Relaxed structures: P4/nmm SrHCl(001) on Cmce LaOS(201)

3 cells of SrHCl(001) on 1 of LaOS(201), with [110] along [010]; the film is strained by +2.6% and +2.3% in the plane and −2.5% along its normal. The learned potential PET-MAD placed the film on the substrate, for up to three pairs of terminations. DFT then relaxed up to 6 Å on each side of the interface, with the rest of the substrate held and the rest of the film rigid, and the same atoms of each slab alone.

The interface (18 Cl, 18 H, 18 La, 18 O, 18 S and 18 Sr atoms), relaxed in r2SCAN+rVV10:
108
Lattice="5.9275 0 0 -2.9637 8.8638 0 0 0 53.76" pbc="T T F"
S 4.667 0.843 6.91
O 1.775 4.88 7.007
La 0.291 3.347 7.407
S 0.141 0.544 8.435
La 2.875 5.381 8.792
O 4.566 3.624 9.03
O 1.632 3.463 9.295
La 3.195 1.593 9.46
S 0.786 7.49 9.672
S -0.757 6.521 10.745
La 0.094 3.405 11.072
O 1.579 1.47 11.302
O 4.525 1.611 11.39
La 2.972 8.54 11.658
S 2.227 5.52 11.874
S 3.703 4.492 12.984
La 2.964 1.43 13.218
O -1.514 8.43 13.534
O 1.45 8.43 13.534
La 0 6.566 13.85
S 0.739 3.503 14.085
S -0.739 2.513 15.187
La 2.964 8.315 15.421
O -1.45 6.451 15.737
O 1.514 6.451 15.737
La 2.964 4.587 16.054
S 2.224 1.524 16.288
S 3.703 0.535 17.39
La 0 6.336 17.625
O 1.45 4.472 17.941
O 4.413 4.472 17.941
La 0 2.608 18.257
S -2.224 8.409 18.491
S 2.224 7.42 19.593
La 2.964 4.357 19.828
O 1.514 2.494 20.144
O 4.478 2.494 20.144
La 2.964 0.629 20.46
S -0.739 6.431 20.694
S 0.698 5.425 21.856
La 0.033 2.38 22.041
O 1.445 0.474 22.282
O 4.391 0.505 22.37
La 2.897 7.496 22.648
S 3.743 4.421 22.97
S 2.173 3.473 24.008
La 2.895 0.451 24.191
O -1.491 7.433 24.464
O 1.387 7.301 24.7
La -0.174 5.487 25.007
S -0.248 1.737 25.148
La 3.073 7.543 26.313
S 1.281 1.407 26.544
O -1.577 5.751 26.719
Cl 1.311 5.667 28.044
Cl 4.114 1.854 28.534
Cl -1.806 8.016 29.014
Sr 4.18 5.05 29.171
Sr 1.153 2.046 29.553
Sr 1.136 8.055 29.911
H -0.287 3.642 30.736
H 2.625 3.64 30.744
H -0.307 6.431 30.936
H 2.613 6.459 30.959
H 2.612 0.689 31.056
H 5.605 0.692 31.053
Sr 4.116 2.205 32.253
Sr 1.165 5.021 32.27
Sr -1.821 7.97 32.293
Cl 1.151 2.115 33.277
Cl 4.115 5.07 33.277
Cl 1.151 8.024 33.277
Cl 4.116 2.116 35.31
Cl 1.152 5.07 35.31
Cl -1.812 8.025 35.31
Sr 1.15 2.115 36.31
Sr 4.114 5.069 36.31
Sr 1.15 8.024 36.31
H 2.632 0.637 37.676
H 5.594 0.638 37.677
H -0.332 3.591 37.676
H 2.63 3.593 37.677
H -0.333 6.547 37.677
H 2.632 6.546 37.676
Sr 4.113 2.115 39.043
Sr 1.149 5.07 39.043
Sr -1.814 8.024 39.043
Cl 1.151 2.115 40.043
Cl 4.115 5.07 40.043
Cl 1.151 8.024 40.043
Cl 4.116 2.116 42.076
Cl 1.152 5.07 42.076
Cl -1.812 8.025 42.076
Sr 1.146 2.117 43.09
Sr 4.109 5.072 43.09
Sr 1.146 8.026 43.09
H 2.627 0.639 44.437
H 5.592 0.641 44.437
H -0.337 3.594 44.437
H 2.628 3.596 44.437
H 2.627 6.548 44.437
H -0.336 6.55 44.437
Sr 4.114 2.12 45.794
Sr 1.15 5.075 45.794
Sr -1.814 8.03 45.794
Cl 1.152 2.124 46.863
Cl 4.116 5.079 46.863
Cl 1.152 8.033 46.863

The strained slab of P4/nmm SrHCl(001) alone (18 Cl, 18 H and 18 Sr atoms), relaxed in r2SCAN+rVV10:
54
Lattice="5.9275 0 0 -2.9637 8.8638 0 0 0 32" pbc="T T F"
Cl 4.112 2.124 6.816
Cl 1.148 5.082 6.818
Cl -1.808 8.033 6.814
Sr 1.151 2.124 7.885
Sr 4.114 5.082 7.886
Sr 1.146 8.034 7.883
H 2.629 0.646 9.24
H 5.592 0.643 9.239
H -0.336 3.599 9.241
H 2.628 3.598 9.24
H -0.336 6.554 9.245
H 2.627 6.556 9.242
Sr 4.114 2.122 10.587
Sr 1.15 5.078 10.589
Sr -1.815 8.032 10.588
Cl 1.151 2.12 11.601
Cl 4.115 5.075 11.601
Cl 1.151 8.03 11.601
Cl 4.115 2.121 13.634
Cl 1.151 5.075 13.634
Cl -1.813 8.03 13.634
Sr 1.149 2.12 14.634
Sr 4.113 5.074 14.634
Sr 1.149 8.029 14.634
H 2.631 0.642 16
H 5.593 0.643 16
H -0.333 3.597 16
H 2.63 3.598 16
H -0.334 6.553 16
H 2.631 6.551 16
Sr 4.113 2.121 17.366
Sr 1.149 5.075 17.366
Sr -1.815 8.03 17.366
Cl 1.151 2.12 18.366
Cl 4.115 5.075 18.366
Cl 1.151 8.03 18.366
Cl 4.115 2.121 20.399
Cl 1.151 5.075 20.399
Cl -1.813 8.03 20.399
Sr 1.145 2.122 21.413
Sr 4.109 5.077 21.413
Sr 1.145 8.031 21.413
H 2.626 0.644 22.76
H 5.591 0.646 22.76
H -0.337 3.599 22.76
H 2.628 3.601 22.76
H -0.336 6.556 22.76
H 2.626 6.553 22.76
Sr 4.113 2.126 24.118
Sr 1.149 5.08 24.118
Sr -1.815 8.035 24.118
Cl 1.151 2.129 25.186
Cl 4.115 5.084 25.186
Cl 1.151 8.039 25.186
